Relaxed structures from a DFT study of Cu on Zr's site in ZrO2 (P21/c)

They can include metastable forms, forms that only their symmetry keeps from distorting, and reference structures, such as a clean host or a free molecule. Many lattices were held, and may come from another functional. Learned potentials proposed many of the starting structures, and made any amorphous part.

A supercell with the defect (1 Cu, 96 O and 47 Zr atoms, charge +2, net moment 3 μB), relaxed in HSE06:
144
Lattice="-4.2917 -10.4497 -5.2508 4.2917 -10.4497 5.2508 -11.1685 5.2249 5.2802" pbc="T T T"
Zr -3.366 -10.191 -3.688
O -4.954 -9.097 -2.733
O -4.497 -11.798 -2.485
O -4.51 -6.563 -2.492
O -2.637 -14.782 -1.823
O -7.758 -9.546 -1.834
O -2.614 -9.538 -1.828
O -2.629 -4.337 -1.828
Zr -6.056 -10.678 -1.501
Zr -6.065 -5.447 -1.519
Zr -3.82 -13.278 -1.085
Zr -8.97 -8.056 -1.086
Zr -3.816 -8.046 -1.078
O -2.087 -17.461 -0.857
O -7.27 -12.174 -0.767
O -2.111 -12.168 -0.795
O -12.412 -6.93 -0.839
O -7.276 -6.923 -0.777
O -2.104 -6.941 -0.763
O -0.232 -19.638 -0.113
O -5.379 -14.432 -0.102
O -0.226 -14.402 -0.126
O -10.544 -9.168 -0.107
O -5.366 -9.188 -0.106
O -0.235 -9.195 -0.113
O -5.378 -3.954 -0.126
O -10.537 -3.945 -0.089
O -0.234 -3.928 -0.13
O -4.938 -11.731 0.147
O -10.089 -6.479 0.136
O -4.938 -6.498 0.122
O -3.054 -13.955 0.809
O -8.197 -8.743 0.781
O -3.027 -8.743 0.814
O -13.38 -3.493 0.803
O -8.197 -3.515 0.814
O -3.052 -3.502 0.768
Zr -1.34 -18.065 1.116
Zr -6.522 -12.861 1.117
Zr -1.348 -12.851 1.094
Zr -11.652 -7.619 1.105
Zr -6.497 -7.621 1.112
Zr -1.333 -7.602 1.109
Zr -11.66 -2.387 1.126
Zr -6.482 -2.403 1.111
Zr -1.357 -2.445 1.135
Zr 0.879 -10.247 1.415
Zr 0.917 -15.457 1.526
Zr -4.252 -15.447 1.544
Zr -9.404 -10.219 1.545
Zr -4.242 -10.232 1.538
Zr -4.256 -5.012 1.52
Zr 0.916 -4.973 1.51
Zr -9.404 -5.005 1.568
Zr -4.231 0.186 1.554
O -2.554 -16.588 1.824
O -2.501 -11.337 1.85
O -12.848 -6.106 1.836
O -2.545 -6.127 1.84
O -7.669 -0.891 1.841
O -2.525 -0.91 1.834
O -7.704 -11.368 1.86
O -7.712 -6.152 1.889
O -5.839 -14.352 2.525
O -0.661 -14.316 2.506
O -10.974 -9.088 2.525
O -5.79 -9.109 2.516
O -10.978 -3.883 2.532
O -5.819 -3.899 2.514
O -0.67 -3.883 2.51
O -5.796 1.314 2.523
O -0.493 -9.102 2.571
O -5.431 -17.023 2.722
O -0.135 -11.764 2.726
O -5.347 -6.567 2.732
O -0.219 -6.544 2.75
O -5.356 -11.803 2.767
O -10.504 -11.713 2.786
O -10.523 -6.57 2.763
O -10.506 -1.354 2.772
O -5.351 -1.362 2.757
O -8.643 -14.78 3.423
O -3.494 -14.781 3.418
O -8.602 -9.505 3.416
O -3.442 -9.538 3.435
O -3.474 -4.31 3.39
O -8.638 0.894 3.441
O 1.898 -9.772 3.492
O -8.656 -4.329 3.47
Zr -12.078 -10.651 3.747
Zr -6.922 -10.682 3.734
Zr -1.759 -10.685 3.73
Zr -12.082 -5.45 3.731
Zr -6.917 -5.429 3.738
Zr -1.783 -5.425 3.722
Zr -6.919 -0.227 3.747
Zr -6.919 -15.847 3.793
Zr -12.079 -0.22 3.759
Zr -9.836 -13.282 4.132
Zr 0.476 -13.286 4.129
Zr -4.658 -8.032 4.145
Zr -9.852 2.403 4.103
Zr -4.672 -13.279 4.173
Zr -9.844 -8.076 4.176
Zr 0.445 -7.966 4.196
Zr -4.68 -2.853 4.177
Zr -9.834 -2.812 4.18
O 2.248 -12.191 4.387
O -8.127 -12.152 4.479
O -2.953 -12.17 4.467
Cu 3.187 -10.656 4.465
O -8.167 -6.901 4.54
O -2.941 -6.928 4.501
O -8.126 -1.717 4.463
O -6.21 -9.174 5.138
O -6.287 -3.933 5.139
O -1.1 -9.181 5.153
O -5.783 -6.482 5.302
O -10.975 -11.731 5.409
O -5.791 -11.72 5.395
O -0.617 -11.72 5.363
O -10.958 -6.492 5.375
O -0.592 -6.533 5.366
O -10.951 -1.251 5.402
O -5.786 -1.259 5.388
O -11.037 4.029 5.41
O 1.254 -8.776 6
O -3.902 -3.609 6.042
O -9.05 -8.755 6.071
O -3.909 -8.702 6.087
O -9.105 1.788 6.06
O -9.132 -3.426 6.16
Zr -7.246 -7.702 6.347
Zr -2.145 -7.724 6.336
Zr -7.366 -2.343 6.383
O -8.438 -6.027 6.631
Zr -5.089 -10.264 6.802
Zr -5.314 -4.971 6.823
O -8.564 -11.366 7.133
O -3.488 -6.149 7.079
O -8.536 -0.823 7.087
O -6.632 -3.726 7.738
O -6.682 -9.177 7.775
O -6.097 -6.678 7.865

A supercell with the defect (1 Cu, 96 O and 47 Zr atoms, charge +2, net moment 5 μB), relaxed in HSE06:
144
Lattice="-4.2917 -10.4497 -5.2508 4.2917 -10.4497 5.2508 -11.1685 5.2249 5.2802" pbc="T T T"
Zr -3.358 -10.167 -3.69
O -4.949 -9.085 -2.745
O -4.504 -11.798 -2.472
O -4.489 -6.546 -2.492
O -7.754 -9.545 -1.863
O -2.576 -4.211 -1.862
O -2.624 -14.793 -1.825
O -2.606 -9.52 -1.821
Zr -6.057 -10.661 -1.511
Zr -6.078 -5.477 -1.522
Zr -3.81 -13.288 -1.074
Zr -8.972 -8.066 -1.086
Zr -3.818 -8.037 -1.081
O -2.111 -17.428 -0.832
O -7.252 -12.155 -0.793
O -2.104 -12.168 -0.787
O -12.389 -6.955 -0.78
O -7.265 -6.947 -0.774
O -2.12 -6.893 -0.766
O -0.155 -19.807 -0.15
O -5.376 -14.42 -0.102
O -0.218 -14.424 -0.123
O -10.538 -9.182 -0.102
O -5.37 -9.186 -0.117
O -0.233 -9.18 -0.121
O -10.532 -3.953 -0.099
O -5.372 -3.961 -0.136
O -0.252 -3.927 -0.133
O -4.924 -11.724 0.145
O -10.073 -6.494 0.146
O -4.94 -6.495 0.142
O -3.035 -3.475 0.734
O -3.042 -13.966 0.806
O -8.196 -8.755 0.79
O -3.039 -8.724 0.805
O -13.351 -3.481 0.834
O -8.193 -3.517 0.806
Zr -1.35 -18.092 1.085
Zr -6.493 -12.84 1.116
Zr -1.351 -12.846 1.093
Zr -11.634 -7.612 1.122
Zr -6.503 -7.617 1.126
Zr -1.346 -7.595 1.108
Zr -11.64 -2.378 1.126
Zr -6.5 -2.391 1.116
Zr -1.333 -2.452 1.194
Zr -4.253 -15.453 1.549
Zr 0.906 -15.456 1.518
Zr 0.855 -10.254 1.461
Zr -9.396 -10.235 1.541
Zr -4.246 -10.225 1.535
Zr -4.255 -5 1.531
Zr 0.917 -5.003 1.526
Zr -4.254 0.215 1.528
Zr -9.4 -5.002 1.552
O -2.543 -16.615 1.829
O -2.506 -11.331 1.839
O -2.548 -6.106 1.844
O -2.518 -0.91 1.773
O -7.692 -11.361 1.854
O -12.837 -6.109 1.866
O -7.695 -6.129 1.868
O -7.682 -0.905 1.85
O -5.807 -14.332 2.52
O -0.662 -14.322 2.513
O -10.969 -9.119 2.523
O -5.803 -9.102 2.514
O -0.583 -9.095 2.541
O -10.962 -3.875 2.532
O -5.81 -3.879 2.506
O -0.661 -3.884 2.526
O -5.812 1.336 2.523
O -5.348 -1.34 2.75
O -5.363 -17.018 2.76
O -10.517 -11.823 2.764
O -5.351 -11.791 2.767
O -0.162 -11.771 2.756
O -10.513 -6.574 2.769
O -5.354 -6.552 2.775
O -0.232 -6.537 2.757
O -10.518 -1.337 2.782
O -8.618 -14.761 3.419
O -3.475 -14.784 3.416
O -8.628 -9.548 3.421
O -3.471 -9.543 3.427
O 1.807 -9.495 3.382
O -3.467 -4.289 3.389
O -8.624 0.875 3.439
O -8.646 -4.327 3.464
Zr -12.068 -10.675 3.742
Zr -6.928 -10.685 3.745
Zr -1.781 -10.664 3.739
Zr -12.076 -5.447 3.74
Zr -1.805 -5.432 3.744
Zr -6.913 -0.228 3.743
Zr -6.917 -15.894 3.75
Zr -6.931 -5.444 3.757
Zr -12.078 -0.206 3.756
Zr 0.398 -13.306 4.127
Zr -9.798 2.375 4.135
Zr -9.838 -13.328 4.186
Zr -4.677 -13.287 4.166
Zr -9.819 -8.072 4.165
Zr -4.687 -8.059 4.164
Zr 0.396 -7.958 4.202
Zr -9.839 -2.82 4.176
Zr -4.681 -2.826 4.162
O 2.365 -11.953 4.435
O -8.131 -12.157 4.497
O -2.95 -12.171 4.467
O -8.125 -6.934 4.501
O -2.974 -6.93 4.485
O -8.123 -1.731 4.485
O -6.244 -9.186 5.142
O -1.108 -9.18 5.148
O -6.242 -3.953 5.147
O -10.969 -11.759 5.402
O -5.78 -11.726 5.395
O -0.605 -11.727 5.363
O -10.945 -6.499 5.39
O -5.792 -6.507 5.426
O -0.633 -6.513 5.385
O -10.945 -1.259 5.408
O -5.787 -1.27 5.381
O -10.751 3.808 5.585
O 1.25 -8.778 5.972
O -3.903 -3.526 6.037
O -9.061 -8.737 6.055
O -3.918 -8.741 6.062
O -9.091 -3.5 6.148
O -9.101 1.756 6.072
Zr -7.351 -7.633 6.383
Zr -2.227 -7.626 6.385
Zr -7.353 -2.381 6.365
Zr -5.102 -10.243 6.784
Zr -5.1 -5.005 6.797
O -8.559 -11.331 7.131
O -8.553 -6.11 7.1
O -3.416 -6.139 7.116
O -8.542 -0.868 7.089
O -6.645 -9.1 7.766
O -6.702 -3.892 7.763
O -6.267 -6.526 8.108
Cu -7.728 -5.294 8.689
